Relaxed point defects in VSi2 (P6422)

Each is one defect in a periodic cell, named by the atoms that it adds and removes. Nearby atoms may have rearranged, and its site needn't be the most stable one. Unless it was free, the lattice is the bulk crystal's, which may come from another functional.

One V vacancy (Si48V23), relaxed in PBEsol:
71
Lattice="0 -7.8342 -6.3193 0 -7.8342 6.3193 -9.0462 0 6.3193" pbc="T T T"
Si -1.102 -8.472 -4.205
V -1.128 -9.794 -2.105
Si -3.421 -8.472 -2.114
Si -1.101 -7.192 -2.105
V -3.41 -5.877 -2.097
Si -1.152 -4.564 -2.107
Si -2.254 -13.036 -0.002
V -0.004 -11.743 0.003
Si -2.27 -10.467 -0.002
Si -4.532 -9.12 -0.022
V -2.278 -7.834 0
Si -4.532 -6.548 0.022
Si -2.27 -5.202 0.002
V -0.004 -3.926 -0.003
Si -2.254 -2.632 0.002
Si -3.422 -15.026 2.105
V -1.113 -13.711 2.097
Si -3.371 -12.398 2.107
Si -5.684 -11.103 2.104
Si -1.152 -11.105 2.107
V -7.919 -9.803 2.122
V -3.41 -9.792 2.097
Si -5.724 -8.469 2.053
Si -1.101 -8.476 2.105
Si -7.846 -7.2 2.053
Si -3.421 -7.196 2.114
V -5.65 -5.866 2.122
V -1.128 -5.875 2.105
Si -7.885 -4.566 2.104
Si -3.371 -4.559 2.106
Si -5.678 -3.275 2.1
Si -1.152 -3.275 2.106
V -3.395 -1.96 2.105
V -7.919 -13.7 4.197
Si -5.684 -12.4 4.216
Si -7.891 -11.11 4.219
Si -3.371 -11.105 4.212
V -5.649 -9.787 4.218
V -1.113 -9.792 4.222
Si -7.939 -8.461 4.205
Si -3.422 -8.476 4.214
Si -5.63 -7.207 4.205
Si -1.102 -7.196 4.205
V -7.92 -5.881 4.218
V -3.395 -5.875 4.215
Si -5.678 -4.559 4.219
Si -1.152 -4.559 4.213
Si -7.885 -3.268 4.216
Si -3.371 -3.275 4.213
V -5.65 -1.968 4.197
Si -5.724 -15.034 4.267
Si -9.038 -14.382 6.297
Si -6.785 -13.056 6.319
V -4.519 -11.743 6.316
Si -6.785 -10.486 6.319
Si -9.043 -9.113 6.314
Si -4.527 -9.113 6.325
V -6.785 -7.834 6.319
V -2.245 -7.834 6.319
Si -9.043 -6.556 6.325
Si -4.527 -6.556 6.314
Si -6.785 -5.183 6.319
V -4.519 -3.926 6.323
Si -6.785 -2.612 6.319
Si -9.038 -1.286 6.342
V -7.92 -9.787 8.42
Si -5.63 -8.461 8.434
Si -7.939 -7.207 8.434
V -5.649 -5.881 8.42
Si -7.891 -4.559 8.419
Si -7.846 -8.469 10.586

One Si vacancy (Si47V24), relaxed in PBEsol:
71
Lattice="0 -7.8342 -6.3193 0 -7.8342 6.3193 -9.0462 0 6.3193" pbc="T T T"
Si -1.109 -8.446 -4.234
V -1.121 -9.794 -2.103
Si -3.404 -8.486 -2.099
Si -1.102 -7.198 -2.095
V -3.378 -5.876 -2.109
Si -1.147 -4.551 -2.099
Si -2.119 -13.134 -0.006
V 0 -11.678 0
Si -2.261 -10.491 0.007
Si -4.517 -9.11 0.007
Si 0 -9.092 0
V -6.73 -7.86 -0.012
V -2.258 -7.829 0.006
Si -4.537 -6.541 -0.003
Si 0 -6.542 0
Si -2.264 -5.191 0.004
V -4.529 -3.923 0.006
V 0 -3.894 0
Si -2.257 -2.631 0.005
Si 0 -1.148 0
Si -8.004 -7.147 1.98
Si -3.427 -15.035 2.117
Si -3.353 -12.398 2.081
Si -5.667 -11.119 2.107
Si -1.156 -11.106 2.112
V -7.916 -9.796 2.092
V -3.393 -9.791 2.112
Si -5.647 -8.469 2.112
Si -3.416 -7.191 2.109
V -5.66 -5.873 2.104
V -1.135 -5.877 2.106
Si -7.936 -4.582 2.093
Si -3.372 -4.555 2.109
Si -5.693 -3.289 2.098
Si -1.156 -3.275 2.11
V -3.399 -1.962 2.108
V -1.159 -13.718 2.161
Si -1.119 -8.445 2.155
Si -5.619 -15.035 4.202
V -7.887 -13.718 4.158
Si -5.693 -12.398 4.238
Si -7.89 -11.106 4.207
Si -3.379 -11.119 4.212
V -5.653 -9.791 4.207
V -1.13 -9.796 4.227
Si -3.399 -8.469 4.207
Si -7.927 -8.445 4.164
Si -5.63 -7.191 4.211
V -7.911 -5.877 4.213
V -3.386 -5.873 4.215
Si -5.675 -4.555 4.21
Si -1.11 -4.582 4.226
Si -7.89 -3.275 4.209
Si -3.354 -3.289 4.221
V -5.647 -1.962 4.211
Si -1.042 -7.147 4.339
Si -6.927 -13.134 6.325
Si -6.786 -10.491 6.312
Si -4.529 -9.11 6.313
V -2.316 -7.86 6.332
V -6.788 -7.829 6.313
Si -4.509 -6.541 6.322
Si -6.782 -5.191 6.315
V -4.518 -3.923 6.313
Si -6.789 -2.631 6.315
V -7.925 -9.794 8.422
Si -5.642 -8.486 8.419
Si -7.944 -7.198 8.414
V -5.669 -5.876 8.429
Si -7.899 -4.551 8.418
Si -7.937 -8.446 10.553
